Relaxed point defects in In2GeCdN4 (I-4)

Each is one defect in a periodic cell, named by the atoms that it adds and removes. Nearby atoms may have rearranged, and its site needn't be the most stable one. Unless it was free, the lattice is the bulk crystal's, which may come from another functional.

N in place of one In atom (Cd8Ge8In15N33, charge +1, atomic moments summing to 0.7 μB), loosely relaxed in r2SCAN:
64
Lattice="-9.6695 0 0 0 -9.6695 0 -4.8347 -4.8347 9.7993" pbc="T T T"
In -9.673 -9.604 0.047
Ge -7.257 -2.427 0.008
Ge -2.399 -2.425 0.033
N -1.369 -6.153 0.876
N -8.464 -8.196 1.045
N -3.546 -8.325 1.072
N -6.131 -6.227 1.064
N -8.379 -3.493 1.116
N -3.528 -3.496 1.102
N -6.14 -1.373 1.096
N -1.289 -1.34 1.128
Cd -7.346 -9.561 2.344
In -4.851 -7.281 2.404
Cd -7.27 -4.913 2.397
Cd -2.36 -4.93 2.415
In -9.663 -2.414 2.439
In -4.835 -2.424 2.427
Cd -2.353 -9.565 2.464
N -10.089 -7.036 3.593
N -8.578 -10.802 3.78
N -3.744 -10.786 3.762
N -5.86 -8.597 3.753
N -10.427 -8.285 3.826
N -3.832 -5.958 3.753
N -5.934 -3.751 3.761
N -10.725 -3.724 3.782
N -8.99 -6.42 3.947
Ge -9.497 -9.687 4.941
Ge -4.823 -9.699 4.863
In -7.201 -7.397 4.899
Ge -4.865 -4.847 4.864
In -7.235 -2.433 4.866
In -2.43 -2.428 4.862
In -2.563 -7.136 4.978
Ge -9.796 -4.812 4.955
N -10.789 -10.661 5.882
N -5.996 -5.927 5.923
N -8.529 -3.862 5.918
N -3.716 -3.814 5.948
N -5.956 -10.729 5.961
N -3.704 -8.635 5.962
N -8.474 -8.653 6.091
N -10.868 -5.871 6.057
Cd -9.685 -12.094 7.273
Cd -4.832 -12.106 7.333
In -12.053 -9.659 7.315
In -7.267 -4.907 7.322
In -7.18 -9.707 7.412
Cd -9.675 -7.259 7.371
Cd -4.851 -7.258 7.362
In -12.152 -4.813 7.418
N -6.23 -13.267 8.632
N -13.083 -10.97 8.628
N -10.999 -13.206 8.673
N -8.334 -10.986 8.672
N -11.048 -8.391 8.714
N -8.287 -6.155 8.722
N -13.173 -6.145 8.735
N -6.167 -8.394 8.758
Ge -7.29 -12.165 9.708
Ge -12.112 -12.12 9.777
In -14.41 -9.716 9.768
In -9.668 -9.676 9.792
In -9.68 -4.864 9.783

N in place of one In atom (Cd8Ge8In15N33, charge -1, atomic moments summing to 0.7 μB), loosely relaxed in r2SCAN:
64
Lattice="-9.6695 0 0 0 -9.6695 0 -4.8347 -4.8347 9.7993" pbc="T T T"
In -0.032 -9.575 0.029
Ge -7.29 -2.436 0.027
Ge -2.41 -2.416 0.015
In -9.678 -4.963 0.07
N -8.39 -8.259 0.976
N -3.571 -8.314 1.065
N -1.31 -6.283 1.057
N -6.136 -6.209 1.055
N -8.398 -3.52 1.13
N -3.556 -3.464 1.083
N -6.167 -1.367 1.102
N -1.298 -1.336 1.115
Cd -7.373 -9.544 2.385
Cd -2.318 -9.517 2.444
In -4.852 -7.256 2.404
Cd -2.378 -4.93 2.364
In -9.687 -2.429 2.438
In -4.853 -2.416 2.423
Cd -7.377 -5.019 2.462
N -9.303 -7.528 3.477
N -3.742 -10.758 3.743
N -5.948 -3.753 3.743
N -8.637 -10.79 3.797
N -5.874 -8.563 3.768
N -3.836 -5.941 3.766
N -10.759 -3.73 3.784
N -10.408 -8.164 3.912
N -8.903 -6.292 3.858
In -7.264 -2.432 4.848
Ge -4.823 -9.677 4.855
In -2.47 -7.16 4.885
Ge -9.829 -4.884 4.923
Ge -4.867 -4.827 4.865
In -2.446 -2.424 4.861
Ge -9.588 -9.681 4.953
In -7.174 -7.348 4.953
N -10.837 -10.671 5.919
N -5.969 -10.719 5.94
N -3.697 -8.607 5.93
N -8.558 -3.878 5.873
N -5.973 -5.884 5.971
N -3.737 -3.785 5.958
N -8.492 -8.646 6.062
N -10.898 -5.87 6.083
Cd -9.671 -12.107 7.253
Cd -4.858 -12.088 7.346
In -12.098 -9.639 7.33
In -7.294 -4.861 7.323
In -7.2 -9.699 7.405
Cd -9.688 -7.258 7.362
Cd -4.839 -7.268 7.366
In -12.175 -4.813 7.416
N -10.993 -13.206 8.641
N -6.273 -13.226 8.645
N -13.115 -10.948 8.643
N -8.358 -10.98 8.651
N -11.068 -8.377 8.715
N -13.189 -6.144 8.745
N -8.304 -6.14 8.71
N -6.175 -8.392 8.752
Ge -12.096 -12.111 9.747
Ge -7.266 -12.074 9.779
In -9.68 -9.67 9.781
In -9.7 -4.853 9.789

Cd in place of one N atom (Cd9Ge8In16N31, charge +3), loosely relaxed in r2SCAN:
64
Lattice="-9.6695 0 0 0 -9.6695 0 -4.8347 -4.8347 9.7993" pbc="T T T"
In -4.813 -4.877 0.002
Ge -2.394 -2.42 0.042
In -4.847 -9.598 0.087
Ge -7.29 -2.451 0.055
N -8.375 -8.317 1.079
N -3.486 -8.256 1.061
N -6.123 -6.223 1.086
N -1.274 -6.195 1.076
N -8.386 -3.545 1.099
N -3.556 -3.469 1.083
N -6.125 -1.394 1.093
N -1.256 -1.38 1.121
Cd -7.263 -9.674 2.431
Cd -2.477 -9.701 2.384
In -9.655 -7.259 2.375
In -4.75 -7.213 2.366
Cd -7.219 -4.852 2.443
Cd -2.418 -4.851 2.417
In -9.691 -2.539 2.394
In -4.842 -2.437 2.438
N -5.773 -8.589 3.704
N -8.618 -10.901 3.752
N -3.765 -10.836 3.806
N -3.801 -5.943 3.816
N -10.699 -3.777 3.819
N -5.873 -3.711 3.829
N -10.702 -8.553 3.852
N -8.595 -6.094 3.906
Ge -9.939 -10.062 4.658
In -6.717 -7.023 4.697
Ge -4.812 -9.711 4.887
In -2.526 -7.254 4.917
Ge -9.647 -4.842 4.928
Ge -4.763 -4.761 4.923
In -7.239 -2.453 4.929
In -2.461 -2.526 4.862
Cd -9.159 -7.771 5.522
N -10.861 -10.844 6.002
N -6.034 -10.656 5.962
N -3.718 -8.657 5.993
N -10.743 -5.994 6.012
N -8.522 -3.821 5.999
N -3.659 -3.782 6.046
N -5.824 -5.787 6.082
Cd -4.868 -12.042 7.328
In -12.11 -9.705 7.348
In -7.311 -9.537 7.289
Cd -9.636 -12.134 7.387
Cd -4.799 -7.283 7.407
In -12.084 -4.855 7.396
In -7.228 -4.825 7.376
Cd -9.834 -7.026 7.909
N -11.032 -13.227 8.722
N -6.169 -13.206 8.693
N -13.133 -10.983 8.693
N -8.27 -10.927 8.652
N -6.221 -8.368 8.715
N -13.12 -6.147 8.743
N -11.109 -8.47 8.769
N -8.227 -6.018 8.825
Ge -7.204 -12.057 9.742
In -4.844 -9.698 9.742
Ge -12.093 -12.096 9.789
In -4.834 -4.841 9.788

Cd in place of one Ge atom (Cd9Ge7In16N32, charge -2), relaxed in r2SCAN:
64
Lattice="-9.6695 0 0 0 -9.6695 0 -4.8347 -4.8347 9.7993" pbc="T T T"
In -9.668 -9.671 0.045
Ge -7.261 -7.252 0.014
Ge -2.409 -2.415 0.014
N -3.576 -8.276 1.049
N -8.367 -3.495 1.048
N -6.097 -1.392 1.048
N -8.389 -8.279 1.113
N -6.11 -6.198 1.076
N -1.303 -6.172 1.053
N -3.562 -3.468 1.075
N -1.28 -1.39 1.115
Cd -7.216 -9.664 2.428
Cd -2.455 -9.675 2.423
In -9.699 -7.207 2.443
In -4.816 -7.24 2.439
Cd -7.242 -4.827 2.439
Cd -2.43 -4.839 2.44
In -9.635 -2.46 2.443
In -4.855 -2.427 2.439
N -8.422 -10.973 3.643
N -10.926 -8.357 3.638
N -3.815 -10.816 3.798
N -5.852 -8.524 3.796
N -8.612 -5.942 3.805
N -3.812 -5.94 3.801
N -10.725 -3.727 3.801
N -5.858 -3.729 3.799
Cd -9.673 -9.662 4.902
Ge -4.833 -9.67 4.897
In -7.217 -7.221 4.901
In -2.448 -7.219 4.894
Ge -9.668 -4.833 4.905
Ge -4.835 -4.834 4.9
In -7.223 -2.447 4.888
In -2.449 -2.448 4.901
N -5.95 -10.723 5.995
N -3.726 -8.613 5.999
N -10.818 -5.851 6.002
N -5.945 -5.854 5.999
N -8.523 -3.81 6.002
N -3.729 -3.809 5.998
N -10.989 -10.919 6.158
N -8.358 -8.409 6.159
Cd -9.663 -12.112 7.366
Cd -4.831 -12.094 7.354
In -12.135 -9.701 7.361
In -7.211 -9.635 7.358
Cd -9.676 -7.21 7.371
Cd -4.843 -7.238 7.357
In -12.098 -4.812 7.36
In -7.242 -4.85 7.361
N -11.062 -13.235 8.746
N -6.198 -13.227 8.725
N -8.277 -10.951 8.688
N -11.058 -8.387 8.685
N -6.175 -8.363 8.748
N -13.139 -6.111 8.722
N -13.17 -10.975 8.751
N -8.276 -6.094 8.751
Ge -7.251 -12.079 9.79
In -9.669 -9.67 9.751
In -4.837 -9.668 9.797
Ge -12.085 -7.261 9.786
In -9.672 -4.832 9.795

Cd in place of one Ge atom (Cd9Ge7In16N32, charge -1, atomic moments summing to 0.8 μB), relaxed in r2SCAN:
64
Lattice="-9.6695 0 0 0 -9.6695 0 -4.8347 -4.8347 9.7993" pbc="T T T"
In -9.669 -9.668 0.037
Ge -7.26 -7.252 0.012
In -0.002 -4.83 0
Ge -2.41 -2.42 0.013
N -8.39 -8.279 1.113
N -3.573 -8.283 1.051
N -6.111 -6.199 1.074
N -1.305 -6.169 1.053
N -8.368 -3.482 1.067
N -3.563 -3.468 1.072
N -6.102 -1.394 1.064
N -1.283 -1.386 1.114
Cd -7.207 -9.65 2.42
Cd -2.459 -9.675 2.427
In -9.698 -7.197 2.437
In -4.819 -7.239 2.436
Cd -7.238 -4.833 2.44
Cd -2.431 -4.836 2.44
In -9.655 -2.461 2.45
In -4.84 -2.43 2.446
N -8.409 -10.968 3.66
N -10.919 -8.352 3.651
N -3.807 -10.812 3.804
N -5.855 -8.526 3.797
N -8.613 -5.943 3.804
N -3.82 -5.935 3.794
N -10.728 -3.723 3.808
N -5.858 -3.727 3.797
Cd -9.683 -9.659 4.891
Ge -4.832 -9.669 4.899
In -7.199 -7.201 4.885
In -2.467 -7.208 4.89
Ge -9.669 -4.836 4.904
Ge -4.837 -4.833 4.903
In -7.205 -2.467 4.911
In -2.46 -2.459 4.908
N -5.949 -10.722 5.995
N -3.725 -8.61 5.997
N -10.819 -5.86 5.997
N -5.948 -5.853 6.004
N -8.528 -3.811 6.002
N -3.733 -3.812 6.006
N -10.976 -10.915 6.14
N -8.351 -8.421 6.134
Cd -9.666 -12.119 7.37
Cd -4.829 -12.093 7.362
In -12.133 -9.697 7.352
In -7.2 -9.651 7.365
Cd -9.687 -7.216 7.361
Cd -4.839 -7.234 7.357
In -12.101 -4.817 7.361
In -7.24 -4.842 7.362
N -11.063 -13.239 8.745
N -6.201 -13.225 8.727
N -13.161 -10.965 8.747
N -8.281 -10.953 8.686
N -11.056 -8.387 8.685
N -6.178 -8.362 8.741
N -13.138 -6.113 8.726
N -8.285 -6.114 8.729
Ge -7.252 -12.077 9.79
In -9.668 -9.675 9.754
Ge -12.086 -7.26 9.788
In -9.673 -4.836 9.792

Cd in place of one In atom (Cd9Ge8In15N32, charge -1), relaxed in r2SCAN:
64
Lattice="-9.6695 0 0 0 -9.6695 0 -4.8347 -4.8347 9.7993" pbc="T T T"
Ge -7.236 -7.236 0.018
Ge -2.429 -2.433 0.018
N -3.56 -8.285 1.084
N -8.328 -8.238 1.129
N -6.099 -6.182 1.097
N -1.298 -6.199 1.084
N -8.374 -3.468 1.083
N -3.571 -3.482 1.096
N -6.112 -1.383 1.084
N -1.342 -1.426 1.129
Cd -7.26 -9.669 2.425
Cd -2.411 -9.667 2.427
In -9.666 -7.254 2.43
In -9.671 -2.411 2.43
In -4.835 -7.249 2.452
Cd -7.254 -4.833 2.452
Cd -2.416 -4.832 2.452
In -4.835 -2.419 2.451
N -8.622 -10.803 3.806
N -3.791 -10.799 3.809
N -10.715 -8.535 3.805
N -5.878 -8.542 3.807
N -8.629 -5.964 3.81
N -3.79 -5.965 3.817
N -10.708 -3.704 3.809
N -5.877 -3.704 3.817
Ge -9.668 -9.67 4.889
Ge -4.834 -9.671 4.898
In -12.084 -7.252 4.901
In -7.252 -7.251 4.887
Ge -9.668 -4.835 4.899
Ge -4.833 -4.836 4.909
In -7.253 -2.42 4.901
In -2.415 -2.42 4.888
N -10.803 -10.712 5.977
N -5.967 -10.712 5.985
N -8.537 -8.625 5.978
N -3.705 -8.626 5.985
N -10.803 -5.873 5.984
N -5.973 -5.881 5.988
N -8.537 -3.794 5.986
N -3.697 -3.788 5.989
Cd -9.668 -12.086 7.339
In -12.084 -9.667 7.344
In -7.254 -9.67 7.345
Cd -9.671 -7.249 7.339
Cd -4.832 -12.091 7.364
Cd -4.836 -7.244 7.365
In -12.09 -4.836 7.367
In -7.248 -4.833 7.366
N -11.033 -13.204 8.712
N -6.263 -13.158 8.663
N -13.118 -10.949 8.709
N -8.317 -10.937 8.698
N -11.019 -8.402 8.698
N -6.218 -8.392 8.711
N -13.074 -6.18 8.663
N -8.303 -6.136 8.71
Ge -7.266 -12.075 9.78
In -9.668 -9.669 9.793
In -4.833 -9.671 9.794
Ge -12.071 -7.267 9.78
In -9.668 -4.836 9.794
Cd -4.834 -4.833 9.788

Ge in place of one N atom (Cd8Ge9In16N31, charge +1), loosely relaxed in r2SCAN:
64
Lattice="-9.6695 0 0 0 -9.6695 0 -4.8347 -4.8347 9.7993" pbc="T T T"
In -4.843 -9.629 0.02
Ge -2.383 -2.429 0.034
In -9.652 -0.014 0
Ge -2.387 -7.325 0.053
In -9.575 -4.889 0.105
N -8.377 -8.307 1.085
N -3.548 -8.337 1.108
N -6.112 -6.215 1.067
N -1.27 -6.245 1.11
N -3.565 -3.465 1.067
N -8.339 -3.443 1.111
N -6.125 -1.358 1.059
N -1.277 -1.365 1.102
Cd -2.492 -9.745 2.425
In -4.792 -7.225 2.411
Cd -2.418 -4.85 2.407
Cd -7.174 -4.796 2.406
In -9.69 -2.467 2.423
In -4.864 -2.417 2.417
Cd -7.257 -9.669 2.455
In -9.66 -7.293 2.47
N -10.832 -8.564 3.728
N -5.854 -8.509 3.75
N -8.635 -5.876 3.698
N -8.666 -10.834 3.768
N -3.865 -10.815 3.813
N -3.792 -5.933 3.801
N -10.748 -3.72 3.795
N -5.877 -3.671 3.824
In -7.07 -6.979 4.722
Ge -9.882 -9.798 4.769
In -2.487 -2.455 4.838
Ge -4.864 -9.64 4.887
In -2.461 -7.264 4.869
Ge -9.667 -4.829 4.86
Ge -4.792 -4.773 4.896
In -7.289 -2.415 4.894
N -10.927 -10.802 5.948
N -6.041 -10.661 5.979
N -3.735 -8.615 5.985
N -10.788 -5.918 5.953
N -5.883 -5.78 6.007
N -8.555 -3.803 5.98
N -3.688 -3.761 6
Ge -8.439 -8.554 6.073
Cd -9.674 -12.056 7.317
Cd -4.838 -12.083 7.345
In -12.125 -9.686 7.325
Cd -4.868 -7.25 7.349
In -12.099 -4.812 7.338
In -7.238 -4.813 7.339
Cd -9.837 -7.003 7.603
In -7.056 -9.809 7.691
N -11.031 -13.215 8.69
N -6.183 -13.231 8.714
N -13.127 -10.972 8.709
N -11.076 -8.412 8.705
N -13.123 -6.121 8.686
N -8.238 -6.093 8.742
N -8.309 -11.068 8.796
N -6.065 -8.379 8.86
Ge -12.08 -12.106 9.793
In -9.667 -9.687 9.769
Ge -12.106 -7.238 9.797

Ge in place of one N atom (Cd8Ge9In16N31, charge +3), loosely relaxed in r2SCAN:
64
Lattice="-9.6695 0 0 0 -9.6695 0 -4.8347 -4.8347 9.7993" pbc="T T T"
In -4.862 -4.826 0.044
Ge -2.415 -2.427 0.036
Ge -2.418 -7.243 0.058
In -9.695 -4.838 0.076
N -6.035 -1.503 0.995
N -8.483 -8.252 1.052
N -3.548 -8.324 1.096
N -6.159 -6.21 1.104
N -3.539 -3.477 1.108
N -8.379 -3.428 1.106
N -1.28 -1.342 1.095
N -1.302 -6.21 1.154
Cd -7.257 -9.738 1.916
Cd -2.422 -9.673 2.446
In -4.848 -7.259 2.421
Cd -7.24 -4.795 2.423
In -9.643 -2.351 2.446
In -9.697 -7.27 2.496
Cd -2.416 -4.815 2.481
In -4.811 -2.434 2.465
N -5.642 -8.967 3.477
N -3.635 -10.961 3.832
N -3.832 -5.98 3.825
N -8.722 -5.835 3.758
N -5.876 -3.696 3.84
N -10.67 -3.624 3.805
N -10.738 -8.548 3.888
N -8.505 -10.574 4.007
Ge -7.151 -9.257 4.574
Ge -4.569 -9.753 4.823
In -2.427 -7.201 4.921
Ge -9.722 -4.776 4.924
Ge -4.823 -4.821 4.921
In -7.407 -6.815 5.012
In -12.057 -2.533 4.968
In -7.269 -2.549 4.956
Ge -9.874 -9.66 5.095
N -6.184 -10.431 5.795
N -3.675 -8.629 5.972
N -10.762 -5.899 6.025
N -8.574 -3.796 6.044
N -10.885 -10.821 6.089
N -5.946 -5.797 6.077
N -3.721 -3.809 6.052
Cd -9.577 -7.429 7.267
Cd -4.853 -7.292 7.34
Cd -4.832 -12.106 7.389
In -12.132 -9.688 7.397
In -12.069 -4.877 7.397
In -7.289 -4.801 7.438
Cd -9.681 -12.105 7.451
In -7.385 -9.59 7.517
N -6.231 -13.168 8.711
N -13.196 -10.941 8.73
N -11.031 -8.419 8.667
N -13.148 -6.157 8.706
N -8.307 -6.194 8.678
N -11.075 -13.243 8.768
N -8.328 -10.976 8.786
N -6.186 -8.377 8.755
Ge -12.08 -7.308 9.741
In -4.877 -4.845 9.732
Ge -12.12 -12.067 9.796
In -9.627 -4.865 9.773

Ge in place of one N atom (Cd8Ge9In16N31, charge +5), loosely relaxed in r2SCAN:
64
Lattice="-9.6695 0 0 0 -9.6695 0 -4.8347 -4.8347 9.7993" pbc="T T T"
In -4.84 -9.646 0.045
In -9.613 -4.853 0.003
In -4.825 -4.881 0.048
Ge -7.242 -2.443 0.047
Ge -2.394 -2.411 0.063
N -8.366 -8.343 1.05
N -3.504 -8.297 1.09
N -6.15 -6.241 1.088
N -1.293 -6.176 1.069
N -8.344 -3.519 1.125
N -3.556 -3.459 1.093
N -6.104 -1.39 1.098
N -1.252 -1.347 1.12
In -9.652 -7.258 2.27
Cd -7.246 -9.674 2.406
Cd -2.502 -9.73 2.385
In -4.809 -7.258 2.364
Cd -7.166 -4.836 2.44
Cd -2.428 -4.842 2.424
In -9.659 -2.474 2.379
In -4.836 -2.429 2.453
N -8.609 -10.826 3.782
N -3.762 -10.817 3.833
N -5.825 -8.598 3.755
N -3.868 -5.924 3.765
N -10.714 -3.697 3.779
N -5.893 -3.689 3.844
N -10.591 -8.403 3.996
N -8.687 -6.142 3.962
Ge -9.92 -10.025 4.699
In -6.781 -7.08 4.782
Ge -4.827 -9.71 4.907
In -2.681 -7.232 4.895
Ge -4.795 -4.764 4.918
Ge -9.677 -4.714 4.893
In -2.463 -2.496 4.89
In -7.255 -2.434 4.924
Ge -9.471 -7.4 5.225
N -10.73 -6.024 5.883
N -10.844 -10.785 6.026
N -6.02 -10.697 5.98
N -3.75 -8.656 6.015
N -8.539 -3.79 5.996
N -3.62 -3.841 6.029
N -5.861 -5.787 6.081
Cd -4.805 -12.121 7.337
Cd -9.657 -12.12 7.396
In -12.125 -9.681 7.367
Cd -4.811 -7.253 7.419
In -12.048 -4.903 7.403
In -7.248 -4.807 7.375
In -7.065 -9.78 7.535
Cd -9.649 -7.248 7.81
N -11.02 -13.246 8.707
N -6.18 -13.207 8.698
N -13.135 -10.987 8.692
N -8.308 -10.977 8.724
N -13.097 -6.167 8.738
N -11.075 -8.469 8.757
N -6.174 -8.352 8.766
N -8.224 -6.056 8.785
Ge -12.086 -12.113 9.766
Ge -7.215 -12.103 9.788
In -4.824 -4.856 9.753

Ge in place of one N atom (Cd8Ge9In16N31, charge -1), loosely relaxed in r2SCAN:
64
Lattice="-9.6695 0 0 0 -9.6695 0 -4.8347 -4.8347 9.7993" pbc="T T T"
In -9.663 -9.671 0.02
In -4.857 -9.622 0.047
Ge -2.391 -7.305 0.025
Ge -7.236 -7.247 0.008
Ge -7.3 -2.41 0.029
Ge -2.395 -2.421 0.004
In -9.608 -4.874 0.052
N -8.369 -8.291 1.097
N -3.547 -8.297 1.101
N -6.09 -6.196 1.069
N -1.261 -6.243 1.094
N -8.38 -3.469 1.114
N -3.553 -3.469 1.061
N -6.149 -1.356 1.086
N -1.271 -1.381 1.088
Cd -2.473 -9.724 2.396
In -4.785 -7.211 2.428
Cd -2.419 -4.859 2.402
Cd -7.207 -4.819 2.421
In -9.706 -2.48 2.421
In -4.859 -2.429 2.408
Cd -7.264 -9.657 2.496
In -9.661 -7.276 2.483
N -8.663 -10.878 3.74
N -10.812 -8.584 3.717
N -5.799 -8.536 3.745
N -8.628 -5.898 3.742
N -3.814 -10.832 3.769
N -3.772 -5.943 3.814
N -10.747 -3.733 3.78
N -5.871 -3.696 3.801
Ge -9.808 -9.801 4.789
In -7.104 -7.124 4.806
In -2.482 -2.481 4.835
In -7.256 -12.075 4.889
Ge -4.812 -9.68 4.873
In -12.067 -7.256 4.894
Ge -9.675 -4.824 4.881
Ge -4.804 -4.796 4.895
N -10.918 -10.832 5.93
N -5.909 -10.757 5.962
N -3.698 -8.625 5.975
N -10.873 -5.796 5.962
N -5.895 -5.81 5.999
N -8.534 -3.793 5.977
N -3.718 -3.761 5.995
Ge -8.662 -8.443 6.185
Cd -9.658 -12.058 7.32
In -12.064 -9.673 7.318
Cd -4.845 -7.262 7.341
In -7.255 -4.851 7.341
Cd -4.819 -12.091 7.372
In -12.127 -4.78 7.359
In -7.08 -9.775 7.489
Cd -9.885 -6.976 7.607
N -11.034 -13.2 8.708
N -6.186 -13.239 8.71
N -13.105 -10.958 8.707
N -13.142 -6.11 8.708
N -8.271 -11.029 8.753
N -11.126 -8.399 8.768
N -6.108 -8.39 8.802
N -8.261 -6.035 8.807
In -9.648 -9.665 9.726

Ge in place of one N atom (Cd8Ge9In16N31, charge +2, atomic moments summing to 0.7 μB), loosely relaxed in r2SCAN:
64
Lattice="-9.6695 0 0 0 -9.6695 0 -4.8347 -4.8347 9.7993" pbc="T T T"
In -4.848 -9.629 0.012
Ge -2.39 -7.304 0.041
Ge -7.262 -2.405 0.009
Ge -2.388 -2.428 0.038
In -9.656 -0.01 0.004
In -9.568 -4.883 0.097
N -8.377 -8.301 1.082
N -3.556 -8.319 1.09
N -6.121 -6.213 1.075
N -1.275 -6.225 1.1
N -8.332 -3.454 1.122
N -3.564 -3.465 1.074
N -6.115 -1.36 1.067
N -1.281 -1.363 1.103
Cd -7.261 -9.673 2.439
Cd -2.519 -9.748 2.4
In -9.675 -7.292 2.444
In -4.795 -7.224 2.405
Cd -7.184 -4.807 2.421
Cd -2.422 -4.849 2.414
In -9.698 -2.475 2.413
In -4.862 -2.422 2.426
N -10.861 -8.551 3.695
N -8.671 -10.833 3.75
N -3.854 -10.82 3.827
N -5.866 -8.523 3.765
N -8.635 -5.934 3.754
N -3.802 -5.937 3.803
N -10.736 -3.731 3.802
N -5.885 -3.677 3.829
Ge -9.909 -9.793 4.697
In -7.005 -6.959 4.699
In -2.469 -2.461 4.85
Ge -4.856 -9.65 4.9
In -2.471 -7.265 4.87
Ge -9.671 -4.836 4.886
Ge -4.789 -4.77 4.898
In -7.302 -2.421 4.886
N -10.896 -10.771 5.946
N -6.052 -10.669 5.971
N -3.736 -8.618 5.99
N -10.796 -5.929 5.96
N -5.88 -5.785 6.025
N -8.551 -3.808 5.984
N -3.684 -3.762 6.006
Ge -8.475 -8.568 6.054
Cd -9.672 -12.065 7.316
Cd -4.836 -12.087 7.348
In -12.121 -9.679 7.329
Cd -4.845 -7.245 7.363
In -12.101 -4.819 7.351
In -7.238 -4.807 7.352
Cd -9.836 -7.004 7.606
In -7.004 -9.803 7.688
N -11.03 -13.209 8.684
N -6.184 -13.221 8.716
N -13.124 -10.969 8.701
N -11.068 -8.413 8.71
N -13.119 -6.121 8.705
N -8.24 -6.095 8.741
N -8.307 -11.036 8.769
N -6.061 -8.365 8.86
Ge -12.081 -12.104 9.789
In -9.669 -9.685 9.786

Ge in place of one N atom (Cd8Ge9In16N31, charge +4, atomic moments summing to 0.6 μB), loosely relaxed in r2SCAN:
64
Lattice="-9.6695 0 0 0 -9.6695 0 -4.8347 -4.8347 9.7993" pbc="T T T"
Ge -2.412 -7.259 0.049
In -9.649 -4.875 0.049
In -4.852 -4.825 0.038
Ge -2.392 -2.42 0.07
N -8.432 -8.27 1.043
N -6.055 -1.432 1.033
N -3.569 -8.318 1.098
N -6.151 -6.215 1.084
N -1.292 -6.215 1.129
N -8.353 -3.453 1.071
N -3.531 -3.477 1.12
N -1.263 -1.344 1.134
Cd -7.205 -9.667 2.094
Cd -2.479 -9.689 2.404
In -9.665 -7.264 2.439
In -4.823 -7.219 2.397
Cd -7.23 -4.797 2.38
In -9.651 -2.466 2.398
In -4.827 -2.44 2.444
Cd -2.402 -4.838 2.469
N -3.774 -10.842 3.827
N -5.918 -8.603 3.816
N -10.761 -8.523 3.808
N -3.802 -5.993 3.823
N -8.682 -5.891 3.751
N -10.686 -3.658 3.831
N -5.845 -3.744 3.813
N -8.528 -10.738 3.911
Ge -10.004 -9.85 4.749
In -7.14 -6.802 4.783
Ge -4.694 -9.664 4.89
Ge -7.448 -9.354 4.858
In -2.438 -7.227 4.934
Ge -9.708 -4.835 4.923
Ge -4.765 -4.816 4.92
In -7.248 -2.656 4.947
In -2.45 -2.488 4.904
N -6.219 -10.503 5.814
N -10.845 -10.775 6.036
N -3.684 -8.627 6.012
N -10.768 -5.937 6.017
N -8.563 -3.862 6.047
N -3.705 -3.765 6.039
N -5.88 -5.808 6.071
Cd -9.64 -12.105 7.395
Cd -4.866 -12.095 7.387
In -12.101 -9.67 7.396
Cd -9.605 -7.29 7.377
Cd -4.83 -7.278 7.39
In -12.068 -4.851 7.375
In -7.248 -4.848 7.431
In -7.376 -9.545 7.621
N -11.039 -13.225 8.715
N -6.221 -13.194 8.722
N -13.159 -10.963 8.691
N -11.018 -8.399 8.686
N -8.264 -6.167 8.731
N -13.124 -6.125 8.708
N -8.334 -10.994 8.787
N -6.135 -8.361 8.812
Ge -12.094 -12.088 9.768
Ge -12.072 -7.264 9.758
In -9.642 -4.843 9.757
In -4.848 -4.847 9.763

Ge in place of one Cd atom (Cd7Ge9In16N32, charge +2), loosely relaxed in r2SCAN:
64
Lattice="-9.6695 0 0 0 -9.6695 0 -4.8347 -4.8347 9.7993" pbc="T T T"
N -8.331 -3.44 1.045
N -1.338 -1.393 1.049
N -8.388 -8.294 1.07
N -3.558 -8.319 1.068
N -6.115 -6.186 1.07
N -1.283 -6.21 1.071
N -3.581 -3.474 1.077
N -6.092 -1.358 1.079
Cd -7.26 -9.661 2.44
In -9.669 -7.252 2.434
In -4.834 -7.252 2.449
Cd -2.415 -4.841 2.436
In -9.667 -2.418 2.449
Cd -2.424 -9.671 2.453
Cd -7.245 -4.829 2.451
In -4.836 -2.417 2.462
N -3.792 -10.801 3.822
N -10.726 -8.509 3.817
N -5.902 -8.536 3.825
N -8.612 -5.992 3.816
N -3.766 -5.973 3.828
N -10.696 -3.759 3.845
N -5.876 -3.705 3.822
N -8.647 -10.746 3.851
Ge -4.842 -9.67 4.905
Ge -9.729 -9.635 4.926
In -2.435 -7.27 4.917
In -7.234 -7.237 4.91
Ge -9.609 -4.868 4.922
Ge -4.826 -4.839 4.905
In -12.079 -2.425 4.894
In -7.26 -2.414 4.892
N -10.809 -10.711 5.994
N -6.002 -10.695 5.99
N -3.717 -8.626 5.999
N -5.96 -5.878 5.997
N -8.534 -3.79 5.994
N -3.672 -3.809 5.992
N -8.698 -8.458 6.186
N -10.64 -6.042 6.182
Cd -9.67 -12.084 7.34
Cd -4.835 -12.087 7.346
In -12.091 -9.666 7.33
Ge -9.673 -7.252 7.348
In -7.251 -4.836 7.33
In -7.254 -9.674 7.365
Cd -4.837 -7.25 7.351
In -12.083 -4.832 7.365
N -10.879 -8.225 8.514
N -8.458 -6.286 8.514
N -6.226 -13.253 8.704
N -11.043 -13.206 8.696
N -8.294 -10.97 8.696
N -13.111 -10.925 8.703
N -6.208 -8.389 8.699
N -13.129 -6.117 8.697
In -9.685 -14.489 9.776
Ge -12.085 -12.082 9.792
Ge -7.251 -12.097 9.792
In -14.497 -9.663 9.794
In -9.654 -9.689 9.776
Ge -7.283 -7.314 9.774
Ge -12.052 -7.192 9.772
In -4.839 -4.846 9.794
